Relaxed structures: Fm-3m Al(100) on I4/mmm Sr3Ti2O7(001)

2 cells of Al(100) on 1 of Sr3Ti2O7(001), with [010] along [010]; the film is strained by −2.1% and −2.1% in the plane and +2.4% along its normal. The learned potential PET-MAD placed the film on the substrate, for up to three pairs of terminations. DFT then relaxed up to 6 Å on each side of the interface, with the rest of the substrate held and the rest of the film rigid, and the same atoms of each slab alone.

The interface (Al12O14Sr6Ti4), relaxed in r2SCAN+rVV10:
36
Lattice="3.896 0 0 0 3.896 0 0 0 44.8" pbc="T T F"
O 3.892 3.893 6.907
Sr 1.956 1.951 7.107
Ti 0.005 0.002 8.816
O 3.895 1.946 8.855
O 1.947 3.894 8.855
Sr 1.953 1.949 10.838
O 3.894 3.894 10.823
Ti 0 0 12.792
O 1.948 0 12.763
O 0 1.948 12.763
Sr 1.948 1.948 14.561
O 0 0 14.749
O 1.948 1.948 17.036
Sr 0 0 17.224
O 1.948 0 19.022
O 0 1.948 19.022
Ti 1.948 1.948 18.993
Sr 0 0.001 20.945
O 1.948 1.948 21.01
Ti 1.948 1.948 22.901
O 1.948 0 22.976
O 0.001 1.948 22.976
Sr 0 0 24.655
O 1.948 1.948 25.064
Al 1.948 1.948 26.876
Al 0 0.001 27.812
Al 1.947 0.001 29.666
Al 3.895 1.949 29.666
Al 1.947 1.949 31.7
Al 3.895 0.001 31.766
Al 1.947 0.001 33.777
Al 3.895 1.949 33.777
Al 3.894 0.001 35.826
Al 1.946 1.949 35.826
Al 0 1.947 37.886
Al 1.948 3.895 37.886

The strained slab of Fm-3m Al(100) alone (Al12), relaxed in r2SCAN+rVV10:
12
Lattice="3.896 0 0 0 3.896 0 0 0 24" pbc="T T F"
Al 0 0.002 6.891
Al 1.948 1.95 6.891
Al 1.948 0.002 8.928
Al 0 1.95 8.928
Al 3.895 0.002 10.953
Al 1.947 1.95 10.953
Al 1.947 0.002 13.021
Al 3.895 1.95 13.021
Al 3.894 0.001 15.071
Al 1.946 1.949 15.071
Al 1.948 0 17.13
Al 0 1.948 17.13
